Relaxed structures from a DFT study of the reaction O-SiMe2(NMe2)* + MeOH → O-SiMe2(OMe)* + HNMe2 (co-reactant's ligand exchange; following O-H* + SiMe2(NMe2)2 → O-SiMe2(NMe2)* + HNMe2; the grafted Si is bonded to one O of the surface) on α-cristobalite SiO2(101) with 4.9 single silanols per nm²

They can include metastable forms and reference structures, such as a clean host or a free molecule. Learned potentials proposed many of the starting structures, and made any amorphous part.

A slab (C5H31NO65Si33), relaxed in r2SCAN+rVV10 with the first 40 atoms held:
135
Lattice="12.8567 0 0 -2.0524 12.6918 0 0 0 27.5" pbc="T T F"
H 7.08 2.814 6
H 3.353 5.987 6
H -0.375 9.16 6
H 8.755 12.333 6
H 1.73 0.184 6.474
H 10.859 3.357 6.474
H 7.132 6.53 6.474
H 3.405 9.703 6.474
O 5.86 1.102 7.332
O 2.133 4.275 7.332
O 11.262 7.448 7.332
O 7.535 10.621 7.332
Si 6.589 2.542 7.355
Si 2.862 5.715 7.355
Si -0.866 8.888 7.355
Si 8.264 12.061 7.355
Si 2.254 0.295 7.843
O 9.267 0.518 7.773
Si 11.383 3.467 7.843
O 5.539 3.691 7.773
Si 7.656 6.64 7.843
O 1.812 6.864 7.773
Si 3.929 9.813 7.843
O 10.941 10.037 7.773
O 0 2.816 7.898
O 9.129 5.989 7.898
O 5.402 9.162 7.898
O 1.675 12.335 7.898
Si 5.232 0.017 8.345
O 2.383 1.84 8.29
Si 1.505 3.19 8.345
O 11.512 5.013 8.29
Si 10.634 6.363 8.345
O 7.785 8.186 8.29
Si 6.907 9.536 8.345
O 4.058 11.358 8.29
O 7.806 2.577 8.414
O 4.078 5.75 8.414
O 0.351 8.923 8.414
O 9.481 12.096 8.414
Si 9.104 1.721 8.845
Si 5.38 4.891 8.846
Si 10.775 11.237 8.847
O 10.409 2.673 8.864
O 6.679 5.851 8.863
Si 1.651 8.066 8.859
O 2.954 9.021 8.863
O -0.774 12.187 8.868
O 5.215 0.63 9.844
O 1.56 3.819 9.829
O 10.679 7.012 9.82
O 6.937 10.172 9.826
O 8.886 1.154 10.339
O 5.215 4.276 10.327
O 10.527 10.658 10.334
O 1.476 7.515 10.372
O 0.126 2.129 11.219
O 9.247 5.323 11.213
Si 4.613 0.399 11.325
Si 0.912 3.545 11.277
Si 10.026 6.741 11.263
O 5.477 8.545 11.274
Si 6.287 9.945 11.28
O 1.795 11.664 11.356
O -0.121 4.744 11.608
O 9 7.934 11.619
O 5.301 11.173 11.616
O 3.598 1.594 11.716
Si 9.437 1.355 11.846
Si 5.72 4.52 11.845
Si 11.067 10.828 11.846
Si 1.958 7.686 11.912
O 10.898 0.695 11.993
O -0.322 10.182 11.972
O 7.19 3.901 12.103
O 3.436 7.077 12.135
O 9.591 2.916 12.236
O 5.847 6.097 12.151
Si 12.428 1.08 12.325
Si 8.734 4.28 12.348
O -1.647 12.384 12.265
O 5.817 0.441 12.405
O 2.053 3.558 12.421
O 11.189 6.742 12.388
Si 4.989 7.445 12.364
O 2.045 9.237 12.364
O 7.465 9.94 12.39
Si 1.176 10.601 12.415
Si -0.352 5.869 12.747
O 8.412 0.608 12.844
Si 3.415 2.77 12.826
O 4.67 3.787 12.818
O 0.919 6.863 12.846
Si 8.77 9.065 12.754
O 10.051 10.052 12.846
Si 5.097 12.292 12.764
O -0.248 1.753 13.792
O 8.954 4.965 13.815
O 5.217 8.008 13.87
O 1.136 11.243 13.899
H 9.864 4.934 14.143
H 6.131 8.172 14.136
O -0.707 5.142 14.164
O 8.43 8.35 14.18
O 4.918 11.558 14.182
H 0.405 1.26 14.34
O 3.343 2.219 14.341
H -0.339 4.26 14.297
H 8.73 7.441 14.291
H 1.913 11.181 14.585
H -0.025 12.275 14.626
H 2.618 1.665 14.655
H 3.661 9.197 15.028
O 1.478 0.204 15.163
H 10.66 11.581 15.182
H 5.34 1.336 15.397
H 1.996 9.064 15.612
H 7.071 1.495 15.701
Si 4.395 11.833 15.709
C 2.976 9.506 15.816
N 2.856 10.974 15.844
C -1.551 12.131 15.873
C 6.17 0.947 15.992
H 12.752 0.136 16.451
H 5.873 10.061 16.581
H -1.074 11.425 16.556
H 3.338 9.111 16.772
H 6.586 11.656 16.804
H 1.034 10.872 16.872
C 5.651 11.094 16.857
C 1.989 11.398 16.947
H 1.793 12.468 16.889
H 5.974 1.177 17.042
H 5.315 11.104 17.897
H 2.419 11.163 17.93

A slab (C5H31NO65Si33), relaxed in r2SCAN+rVV10 with the first 40 atoms held:
135
Lattice="12.8567 0 0 -2.0524 12.6918 0 0 0 27.5" pbc="T T F"
H 7.08 2.814 6
H 3.353 5.987 6
H -0.375 9.16 6
H 8.755 12.333 6
H 1.73 0.184 6.474
H 10.859 3.357 6.474
H 7.132 6.53 6.474
H 3.405 9.703 6.474
O 5.86 1.102 7.332
O 2.133 4.275 7.332
O 11.262 7.448 7.332
O 7.535 10.621 7.332
Si 6.589 2.542 7.355
Si 2.862 5.715 7.355
Si -0.866 8.888 7.355
Si 8.264 12.061 7.355
Si 2.254 0.295 7.843
O 9.267 0.518 7.773
Si 11.383 3.467 7.843
O 5.539 3.691 7.773
Si 7.656 6.64 7.843
O 1.812 6.864 7.773
Si 3.929 9.813 7.843
O 10.941 10.037 7.773
O 0 2.816 7.898
O 9.129 5.989 7.898
O 5.402 9.162 7.898
O 1.675 12.335 7.898
Si 5.232 0.017 8.345
O 2.383 1.84 8.29
Si 1.505 3.19 8.345
O 11.512 5.013 8.29
Si 10.634 6.363 8.345
O 7.785 8.186 8.29
Si 6.907 9.536 8.345
O 4.058 11.358 8.29
O 7.806 2.577 8.414
O 4.078 5.75 8.414
O 0.351 8.923 8.414
O 9.481 12.096 8.414
Si 9.104 1.721 8.846
Si 5.38 4.891 8.846
Si 10.775 11.237 8.847
O 10.409 2.673 8.864
O 6.679 5.851 8.863
Si 1.651 8.066 8.859
O 2.954 9.021 8.863
O -0.774 12.188 8.867
O 5.217 0.634 9.842
O 1.558 3.817 9.83
O 10.679 7.013 9.82
O 6.936 10.171 9.826
O 8.889 1.154 10.34
O 5.215 4.277 10.328
O 10.527 10.653 10.332
O 1.474 7.514 10.371
O 0.117 2.134 11.226
O 9.249 5.322 11.211
Si 4.61 0.398 11.321
Si 0.909 3.547 11.278
Si 10.025 6.741 11.262
O 5.476 8.544 11.277
Si 6.287 9.943 11.282
O 1.792 11.663 11.34
O -0.12 4.749 11.609
O 8.997 7.933 11.617
O 5.301 11.172 11.618
O 3.594 1.592 11.715
Si 9.435 1.355 11.849
Si 5.719 4.52 11.846
Si 11.066 10.826 11.844
Si 1.957 7.688 11.911
O 10.895 0.694 12.004
O -0.322 10.181 11.973
O 7.19 3.903 12.103
O 3.433 7.076 12.135
O 9.589 2.916 12.239
O 5.844 6.096 12.156
Si 12.427 1.079 12.33
Si 8.734 4.282 12.347
O -1.648 12.384 12.257
O 5.811 0.437 12.405
O 2.051 3.558 12.421
O 11.187 6.745 12.388
Si 4.985 7.445 12.367
O 2.048 9.239 12.358
O 7.464 9.938 12.391
Si 1.178 10.603 12.405
Si -0.353 5.874 12.748
O 8.406 0.61 12.844
Si 3.413 2.769 12.823
O 4.669 3.783 12.818
O 0.917 6.869 12.848
Si 8.771 9.062 12.754
O 10.051 10.05 12.844
Si 5.092 12.291 12.765
O -0.242 1.744 13.799
O 8.954 4.971 13.812
O 5.207 8.011 13.873
O 1.145 11.255 13.884
H 9.863 4.938 14.143
H 6.12 8.179 14.141
O -0.708 5.147 14.165
O 8.436 8.346 14.18
O 4.914 11.558 14.184
O 3.339 2.218 14.339
H -0.334 4.269 14.304
H 8.724 7.432 14.283
H 0.397 1.239 14.355
H 1.916 11.197 14.582
H -0.008 12.294 14.563
H 2.606 1.674 14.652
H 3.635 9.21 15.039
O 1.47 0.163 15.136
H 10.376 12.01 15.315
H 5.343 1.353 15.38
H 1.968 9.091 15.62
H 7.075 1.504 15.678
Si 4.385 11.846 15.707
C 2.95 9.529 15.823
H -1.133 10.955 15.777
N 2.838 10.998 15.841
C -1.502 11.982 15.802
C 6.172 0.964 15.976
H 5.841 10.068 16.605
H 3.308 9.139 16.784
H 6.57 11.659 16.812
H -1.605 12.306 16.838
H 1.006 10.931 16.863
C 5.629 11.107 16.867
C 1.972 11.437 16.941
H 1.796 12.51 16.882
H 5.979 1.205 17.024
H 5.288 11.134 17.905
H 2.396 11.193 17.924

A slab (C5H31NO65Si33), relaxed in r2SCAN+rVV10 with the first 40 atoms held:
135
Lattice="12.8567 0 0 -2.0524 12.6918 0 0 0 27.5" pbc="T T F"
H 7.08 2.814 6
H 3.353 5.987 6
H -0.375 9.16 6
H 8.755 12.333 6
H 1.73 0.184 6.474
H 10.859 3.357 6.474
H 7.132 6.53 6.474
H 3.405 9.703 6.474
O 5.86 1.102 7.332
O 2.133 4.275 7.332
O 11.262 7.448 7.332
O 7.535 10.621 7.332
Si 6.589 2.542 7.355
Si 2.862 5.715 7.355
Si -0.866 8.888 7.355
Si 8.264 12.061 7.355
Si 2.254 0.295 7.843
O 9.267 0.518 7.773
Si 11.383 3.467 7.843
O 5.539 3.691 7.773
Si 7.656 6.64 7.843
O 1.812 6.864 7.773
Si 3.929 9.813 7.843
O 10.941 10.037 7.773
O 0 2.816 7.898
O 9.129 5.989 7.898
O 5.402 9.162 7.898
O 1.675 12.335 7.898
Si 5.232 0.017 8.345
O 2.383 1.84 8.29
Si 1.505 3.19 8.345
O 11.512 5.013 8.29
Si 10.634 6.363 8.345
O 7.785 8.186 8.29
Si 6.907 9.536 8.345
O 4.058 11.358 8.29
O 7.806 2.577 8.414
O 4.078 5.75 8.414
O 0.351 8.923 8.414
O 9.481 12.096 8.414
Si 9.1 1.721 8.843
Si 5.379 4.89 8.845
O 10.41 2.669 8.867
O 6.679 5.849 8.863
Si 1.653 8.066 8.852
O 2.953 9.022 8.864
Si 10.777 11.24 8.855
O -0.773 12.189 8.866
O 5.216 0.632 9.843
O 1.559 3.82 9.828
O 10.686 6.99 9.832
O 6.944 10.179 9.822
O 8.844 1.163 10.333
O 5.202 4.268 10.321
O 1.487 7.484 10.353
O 10.553 10.693 10.361
O 0.194 2.092 11.246
O 9.273 5.268 11.213
Si 4.636 0.4 11.335
Si 0.946 3.526 11.285
Si 10.042 6.691 11.274
O 5.527 8.507 11.251
Si 6.31 9.922 11.279
O 1.825 11.663 11.371
O -0.121 4.699 11.631
O 9.018 7.877 11.649
O 5.304 11.125 11.639
O 3.623 1.59 11.742
Si 9.444 1.312 11.823
Si 5.735 4.488 11.832
O 10.91 0.651 11.861
Si 2.006 7.665 11.878
Si 11.088 10.833 11.883
O 7.202 3.838 12.044
O -0.292 10.205 11.995
O 5.898 6.063 12.142
O 3.48 7.049 12.099
Si 12.403 1.064 12.323
O 9.612 2.865 12.268
Si 8.734 4.224 12.333
Si 5.035 7.411 12.341
O 2.085 9.214 12.309
O 5.86 0.439 12.394
O 2.092 3.58 12.415
O 11.2 6.663 12.41
O 7.499 9.917 12.375
Si 1.224 10.582 12.421
O -1.671 12.375 12.377
Si -0.3 5.854 12.746
O 8.457 0.545 12.843
O 4.696 3.779 12.829
O 0.971 6.843 12.824
Si 8.792 9.033 12.761
O 10.083 10.001 12.849
Si 5.113 12.261 12.774
Si 3.434 2.765 12.856
O 12.421 1.748 13.798
O 8.892 4.918 13.806
O 5.254 7.978 13.846
H 12.133 2.664 13.859
O 1.239 11.155 13.924
H 6.167 8.138 14.121
H 9.759 4.837 14.219
O -0.563 5.15 14.204
O 8.425 8.335 14.19
O 4.915 11.547 14.198
H 8.721 7.426 14.309
O 3.32 2.249 14.365
H 2.004 11.069 14.622
H 2.637 1.609 14.672
H 0.207 5.02 14.763
H 0.213 12.237 14.763
H 3.769 9.136 15.041
H 10.806 12.053 15.155
O 1.876 0.265 15.301
H 5.234 1.247 15.443
H 2.118 8.94 15.647
H 6.962 1.492 15.697
Si 4.407 11.802 15.735
C 3.085 9.412 15.843
N 2.914 10.872 15.892
C -1.386 12.513 15.891
C 6.099 0.901 16.016
H 0.162 0.689 16.311
H 5.969 10.098 16.596
H -1.188 11.793 16.694
H 3.474 9.017 16.789
H 6.634 11.719 16.77
H 1.079 10.722 16.897
C 5.72 11.128 16.859
C 2.031 11.249 17.002
H 1.823 12.317 16.977
H 5.921 1.126 17.07
H 5.411 11.146 17.907
H 2.458 10.98 17.977

A slab (C5H31NO65Si33), relaxed in r2SCAN+rVV10 with the first 40 atoms held:
135
Lattice="12.8567 0 0 -2.0524 12.6918 0 0 0 27.5" pbc="T T F"
H 7.08 2.814 6
H 3.353 5.987 6
H -0.375 9.16 6
H 8.755 12.333 6
H 1.73 0.184 6.474
H 10.859 3.357 6.474
H 7.132 6.53 6.474
H 3.405 9.703 6.474
O 5.86 1.102 7.332
O 2.133 4.275 7.332
O 11.262 7.448 7.332
O 7.535 10.621 7.332
Si 6.589 2.542 7.355
Si 2.862 5.715 7.355
Si -0.866 8.888 7.355
Si 8.264 12.061 7.355
Si 2.254 0.294 7.843
O 9.266 0.518 7.774
Si 11.383 3.467 7.843
O 5.539 3.691 7.774
Si 7.656 6.64 7.843
O 1.812 6.864 7.774
Si 3.929 9.813 7.843
O 10.942 10.037 7.774
O 0 2.816 7.898
O 9.129 5.989 7.898
O 5.402 9.162 7.898
O 1.675 12.335 7.898
Si 5.232 0.017 8.345
O 2.383 1.84 8.29
Si 1.505 3.19 8.345
O 11.512 5.013 8.29
Si 10.634 6.363 8.345
O 7.785 8.186 8.29
Si 6.907 9.536 8.345
O 4.058 11.358 8.29
O 7.806 2.577 8.414
O 4.078 5.75 8.414
O 0.351 8.923 8.414
O 9.48 12.096 8.414
Si 9.104 1.721 8.846
Si 5.38 4.891 8.846
Si 10.775 11.237 8.847
O 10.409 2.672 8.864
O 6.678 5.851 8.863
Si 1.651 8.066 8.859
O 2.954 9.021 8.863
O -0.774 12.187 8.868
O 5.214 0.629 9.844
O 1.562 3.82 9.829
O 10.68 7.013 9.819
O 6.938 10.174 9.825
O 8.884 1.155 10.34
O 5.217 4.274 10.326
O 10.526 10.658 10.335
O 1.478 7.516 10.372
O 0.126 2.131 11.218
O 9.247 5.326 11.213
Si 4.614 0.403 11.328
Si 0.914 3.546 11.277
Si 10.027 6.743 11.263
O 5.474 8.551 11.272
Si 6.287 9.949 11.279
O 1.792 11.669 11.364
O -0.12 4.746 11.607
O 9.003 7.937 11.619
O 5.304 11.179 11.614
O 3.602 1.6 11.719
Si 9.436 1.357 11.845
Si 5.722 4.524 11.843
Si 11.066 10.83 11.847
Si 1.96 7.688 11.913
O 10.898 0.697 11.99
O -0.324 10.184 11.973
O 7.191 3.903 12.104
O 5.851 6.102 12.14
O 3.438 7.081 12.139
O 9.591 2.918 12.234
Si 12.427 1.082 12.323
Si 8.735 4.283 12.348
O -1.647 12.386 12.263
O 5.819 0.444 12.407
O 2.053 3.56 12.422
O 11.19 6.743 12.387
Si 4.992 7.448 12.362
O 2.045 9.239 12.363
O 7.465 9.941 12.388
Si 1.173 10.602 12.418
Si -0.351 5.871 12.746
O 8.413 0.611 12.846
Si 3.418 2.776 12.828
O 4.668 3.798 12.817
O 0.921 6.864 12.847
Si 8.77 9.067 12.754
O 10.05 10.055 12.847
Si 5.098 12.295 12.764
O -0.252 1.752 13.791
O 8.957 4.967 13.815
O 5.229 8.007 13.867
O 1.131 11.236 13.907
H 9.868 4.936 14.141
H 6.146 8.168 14.13
O -0.707 5.142 14.163
O 8.428 8.351 14.179
O 4.919 11.558 14.181
H 0.414 1.267 14.328
O 3.351 2.23 14.344
H -0.34 4.259 14.293
H 8.731 7.443 14.291
H 1.911 11.168 14.586
H -0.012 12.281 14.64
H 2.639 1.66 14.665
H 3.681 9.189 15.01
O 1.511 0.244 15.156
H 5.322 1.32 15.403
H 10.796 11.523 15.383
H 2.017 9.038 15.595
H 7.051 1.491 15.707
Si 4.395 11.824 15.709
C 2.994 9.486 15.801
N 2.864 10.952 15.843
C 6.155 0.935 15.997
C -1.479 12.233 15.977
H 12.756 0.278 16.409
H 5.878 10.059 16.587
H 3.361 9.084 16.754
H -0.97 11.702 16.784
H 6.595 11.656 16.787
H 1.049 10.816 16.877
C 5.66 11.095 16.854
H 1.784 12.426 16.9
H 5.959 1.161 17.048
C 1.996 11.358 16.952
H 2.432 11.125 17.932
H 5.333 11.117 17.896

A slab (C4H27NO64Si33), relaxed in r2SCAN+rVV10 with the first 40 atoms held:
129
Lattice="12.8567 0 0 -2.0524 12.6918 0 0 0 27.5" pbc="T T F"
H 7.08 2.814 6
H 3.353 5.987 6
H -0.375 9.16 6
H 8.755 12.333 6
H 1.73 0.184 6.474
H 10.859 3.357 6.474
H 7.132 6.53 6.474
H 3.405 9.703 6.474
O 5.86 1.102 7.332
O 2.133 4.275 7.332
O 11.262 7.448 7.332
O 7.535 10.621 7.332
Si 6.589 2.542 7.355
Si 2.862 5.715 7.355
Si -0.866 8.888 7.355
Si 8.264 12.061 7.355
Si 2.254 0.294 7.843
O 9.266 0.518 7.774
Si 11.383 3.467 7.843
O 5.539 3.691 7.774
Si 7.656 6.64 7.843
O 1.812 6.864 7.774
Si 3.929 9.813 7.843
O 10.942 10.037 7.774
O 0 2.816 7.898
O 9.129 5.989 7.898
O 5.402 9.162 7.898
O 1.675 12.335 7.898
Si 5.232 0.017 8.345
O 2.383 1.84 8.29
Si 1.505 3.19 8.345
O 11.512 5.013 8.29
Si 10.634 6.363 8.345
O 7.785 8.186 8.29
Si 6.907 9.536 8.345
O 4.058 11.358 8.29
O 7.806 2.577 8.414
O 4.078 5.75 8.414
O 0.351 8.923 8.414
O 9.48 12.096 8.414
Si 9.108 1.722 8.842
Si 10.773 11.238 8.846
O 10.409 2.678 8.863
Si 5.379 4.89 8.853
O 6.679 5.849 8.863
Si 1.65 8.065 8.858
O 2.953 9.02 8.865
O -0.773 12.185 8.868
O 5.29 0.656 9.815
O 1.563 3.792 9.848
O 10.68 7.009 9.819
O 6.853 10.176 9.84
O 8.94 1.131 10.331
O 5.208 4.292 10.344
O 10.498 10.669 10.331
O 1.464 7.501 10.362
O 0.171 2.068 11.247
O 9.255 5.294 11.194
O 1.844 11.629 11.235
Si 4.642 0.374 11.255
Si 0.941 3.493 11.305
Si 10.032 6.713 11.259
O 5.552 8.479 11.343
Si 6.294 9.916 11.338
O 3.591 1.556 11.574
O 9.001 7.893 11.632
O -0.088 4.682 11.671
Si 9.471 1.336 11.843
O -0.285 10.147 11.835
Si 11.096 10.787 11.826
O 5.268 11.064 11.844
Si 5.717 4.474 11.871
Si 1.962 7.666 11.898
O 10.929 0.683 12.063
O 7.2 3.868 12.089
O 3.437 7.047 12.089
O 9.61 2.898 12.229
Si 8.744 4.257 12.334
O 5.812 6.031 12.268
O 2.055 9.218 12.342
Si 1.202 10.583 12.302
O -1.603 12.334 12.287
O 5.809 0.45 12.362
Si 12.473 1.026 12.361
O 11.203 6.701 12.373
Si 4.975 7.407 12.419
O 7.538 9.952 12.372
O 2.079 3.463 12.464
O 8.422 0.59 12.802
Si 3.442 2.637 12.777
O 4.7 3.653 12.826
Si -0.338 5.849 12.765
O 0.932 6.842 12.84
Si 8.808 9.038 12.761
O 10.123 9.982 12.835
Si 5.069 12.324 12.844
O -0.22 1.692 13.844
O 8.949 4.943 13.801
O 1.211 11.245 13.781
O 5.096 7.987 13.925
H 0.975 12.176 13.863
H 9.853 4.913 14.146
H 0.659 1.629 14.233
O 3.254 1.844 14.18
O -0.715 5.177 14.204
O 8.454 8.348 14.191
H 8.739 7.436 14.316
H 5.979 8.192 14.253
H -0.308 4.33 14.406
O 4.819 11.935 14.389
H 4.051 1.478 14.661
H 7.57 2.363 14.883
H 8.902 1.323 15.379
C 7.893 1.646 15.642
Si 6.77 0.172 15.751
H 2.263 11.507 15.922
N 5.115 0.771 15.958
H 5.585 2.799 16.342
H 3.16 0.077 16.351
C 2.143 12.437 16.475
H 7.947 2.17 16.599
C 5.005 1.987 16.779
H 3.96 2.303 16.816
H 4.599 10.819 17.133
H 6.235 11.469 17.08
C 5.18 11.743 17.155
H 2.307 12.245 17.543
H 5.342 1.829 17.814
H 5.027 12.219 18.127

A slab (C4H27NO64Si33), relaxed in r2SCAN+rVV10 with the first 40 atoms held:
129
Lattice="12.8567 0 0 -2.0524 12.6918 0 0 0 27.5" pbc="T T F"
H 7.08 2.814 6
H 3.353 5.987 6
H -0.375 9.16 6
H 8.755 12.333 6
H 1.73 0.184 6.474
H 10.859 3.357 6.474
H 7.132 6.53 6.474
H 3.405 9.703 6.474
O 5.86 1.102 7.332
O 2.133 4.275 7.332
O 11.262 7.448 7.332
O 7.535 10.621 7.332
Si 6.589 2.542 7.355
Si 2.862 5.715 7.355
Si -0.866 8.888 7.355
Si 8.264 12.061 7.355
Si 2.254 0.294 7.843
O 9.266 0.518 7.774
Si 11.383 3.467 7.843
O 5.539 3.691 7.774
Si 7.656 6.64 7.843
O 1.812 6.864 7.774
Si 3.929 9.813 7.843
O 10.942 10.037 7.774
O 0 2.816 7.898
O 9.129 5.989 7.898
O 5.402 9.162 7.898
O 1.675 12.335 7.898
Si 5.232 0.017 8.345
O 2.383 1.84 8.29
Si 1.505 3.19 8.345
O 11.512 5.013 8.29
Si 10.634 6.363 8.345
O 7.785 8.186 8.29
Si 6.907 9.536 8.345
O 4.058 11.358 8.29
O 7.806 2.577 8.414
O 4.078 5.75 8.414
O 0.351 8.923 8.414
O 9.48 12.096 8.414
Si 9.107 1.721 8.849
O 10.408 2.677 8.863
Si 5.376 4.888 8.854
O 6.678 5.846 8.865
Si 1.651 8.069 8.862
O 2.957 9.018 8.862
Si 10.775 11.238 8.85
O -0.775 12.189 8.866
O 5.286 0.653 9.822
O 1.532 3.826 9.827
O 10.66 7.005 9.823
O 6.907 10.161 9.833
O 8.929 1.151 10.349
O 5.182 4.288 10.343
O 10.528 10.673 10.342
O 1.465 7.553 10.386
Si 4.593 0.377 11.247
O 0.065 2.162 11.235
O 9.163 5.362 11.219
O 1.771 11.646 11.186
Si 0.866 3.572 11.268
Si 9.974 6.763 11.257
O 5.478 8.523 11.317
Si 6.26 9.942 11.292
O 3.554 1.58 11.542
O -0.138 4.789 11.609
O 8.97 7.979 11.594
O 5.259 11.164 11.625
Si 9.397 1.388 11.879
Si 5.639 4.491 11.884
Si 1.911 7.75 11.936
Si 11.047 10.865 11.862
O -0.337 10.24 12.006
O 7.123 3.91 12.141
O 10.857 0.763 12.155
O 9.526 2.957 12.239
O 5.725 6.058 12.242
O 3.379 7.133 12.188
O -1.682 12.428 12.257
O 5.729 0.41 12.4
Si 12.41 1.121 12.375
O 2.022 3.555 12.401
Si 8.665 4.317 12.36
O 11.127 6.753 12.392
Si 4.939 7.457 12.42
O 2.006 9.3 12.394
O 7.443 9.976 12.395
Si 1.173 10.691 12.366
Si 3.34 2.667 12.724
Si -0.396 5.91 12.75
Si 8.748 9.094 12.75
O 8.324 0.643 12.826
O 4.604 3.673 12.829
O 10.028 10.078 12.846
Si 5.035 12.293 12.761
O 0.853 6.93 12.853
O 1.241 11.536 13.74
O -0.205 1.806 13.838
O 8.892 5.006 13.824
O 5.176 8.04 13.916
H 3.148 0.89 14.041
O 3.039 1.856 14.108
H 9.803 4.98 14.149
H 0.706 1.771 14.161
O -0.741 5.177 14.166
H 6.091 8.217 14.172
O 8.402 8.358 14.162
O 4.87 11.582 14.193
H -0.398 4.285 14.29
H 8.702 7.449 14.27
H 1.915 11.347 14.497
H 3.519 9.259 15.067
H 5.368 1.42 15.349
H 1.816 9.215 15.545
H 7.092 1.514 15.7
Si 4.327 11.874 15.712
C 2.801 9.61 15.808
N 2.755 11.081 15.819
C 6.164 1.004 15.972
H 5.697 10.051 16.639
H 0.83 11.15 16.65
H 3.081 9.207 16.789
C 1.822 11.57 16.838
H 6.507 11.605 16.815
H 1.743 12.656 16.791
C 5.539 11.103 16.882
H 5.945 1.255 17.012
H 5.201 11.165 17.919
H 2.124 11.282 17.853

A slab (C3H24O65Si33), relaxed in r2SCAN+rVV10 with the first 40 atoms held:
125
Lattice="12.8567 0 0 -2.0524 12.6918 0 0 0 27.5" pbc="T T F"
H 7.08 2.814 6
H 3.353 5.987 6
H -0.375 9.16 6
H 8.755 12.333 6
H 1.73 0.184 6.474
H 10.859 3.357 6.474
H 7.132 6.53 6.474
H 3.405 9.703 6.474
O 5.86 1.102 7.332
O 2.133 4.275 7.332
O 11.262 7.448 7.332
O 7.535 10.621 7.332
Si 6.589 2.542 7.355
Si 2.862 5.715 7.355
Si -0.866 8.888 7.355
Si 8.264 12.061 7.355
Si 2.254 0.295 7.843
O 9.267 0.518 7.773
Si 11.383 3.467 7.843
O 5.539 3.691 7.773
Si 7.656 6.64 7.843
O 1.812 6.864 7.773
Si 3.929 9.813 7.843
O 10.941 10.037 7.773
O 0 2.816 7.898
O 9.129 5.989 7.898
O 5.402 9.162 7.898
O 1.675 12.335 7.898
Si 5.232 0.017 8.345
O 2.383 1.84 8.29
Si 1.505 3.19 8.345
O 11.512 5.013 8.29
Si 10.634 6.363 8.345
O 7.785 8.186 8.29
Si 6.907 9.536 8.345
O 4.058 11.358 8.29
O 7.806 2.577 8.414
O 4.078 5.75 8.414
O 0.351 8.923 8.414
O 9.481 12.096 8.414
Si 9.107 1.721 8.848
Si 10.775 11.238 8.85
O 10.408 2.678 8.862
Si 5.377 4.889 8.853
O 6.678 5.846 8.865
Si 1.652 8.069 8.861
O 2.956 9.019 8.862
O -0.774 12.188 8.866
O 5.28 0.642 9.829
O 1.532 3.828 9.826
O 10.662 7.007 9.822
O 6.911 10.163 9.83
O 8.93 1.153 10.348
O 5.181 4.284 10.34
O 10.519 10.674 10.34
O 1.472 7.548 10.385
O 0.076 2.158 11.236
O 9.163 5.363 11.215
O 1.751 11.658 11.209
Si 4.594 0.38 11.261
Si 0.867 3.573 11.267
Si 9.975 6.765 11.255
O 5.463 8.537 11.306
Si 6.255 9.951 11.286
O 3.565 1.59 11.56
O -0.145 4.785 11.605
O 8.969 7.98 11.591
O 5.263 11.181 11.608
Si 9.399 1.391 11.879
Si 5.643 4.499 11.878
Si 1.912 7.742 11.937
Si 11.035 10.862 11.861
O -0.351 10.228 11.996
O 7.125 3.914 12.137
O 10.86 0.766 12.151
O 9.529 2.961 12.237
O 5.735 6.07 12.218
O 3.382 7.137 12.204
O -1.683 12.423 12.261
O 5.725 0.397 12.418
Si 12.413 1.121 12.376
O 2.025 3.57 12.397
Si 8.666 4.319 12.358
O 11.127 6.754 12.391
Si 4.946 7.463 12.412
O 1.998 9.295 12.393
O 7.434 9.973 12.392
Si 1.156 10.677 12.362
Si 3.343 2.687 12.732
Si -0.399 5.905 12.748
Si 8.738 9.092 12.747
O 8.324 0.65 12.825
O 4.605 3.696 12.83
O 10.017 10.077 12.847
Si 5.043 12.292 12.766
O 0.853 6.922 12.851
O -0.205 1.809 13.837
O 8.891 5.013 13.82
O 1.212 11.501 13.758
O 5.208 8.042 13.907
H 3.173 0.938 14.099
O 3.031 1.898 14.125
H 6.131 8.201 14.149
H 0.702 1.769 14.17
H 9.798 4.975 14.154
O -0.743 5.172 14.163
O 8.383 8.352 14.155
O 4.913 11.557 14.184
H -0.404 4.278 14.287
H 8.697 7.447 14.269
H 1.803 11.201 14.494
H 3.39 8.785 15.164
H 5.219 1.032 15.58
H 1.679 9.057 15.573
O 2.842 10.741 15.673
Si 4.301 11.539 15.702
C 2.706 9.319 15.825
C 5.976 0.578 16.225
H 6.873 1.199 16.162
H 5.673 9.62 16.386
C 5.489 10.622 16.778
H 6.448 11.143 16.813
H 2.9 9.037 16.861
H 5.606 0.617 17.251
H 5.12 10.525 17.801
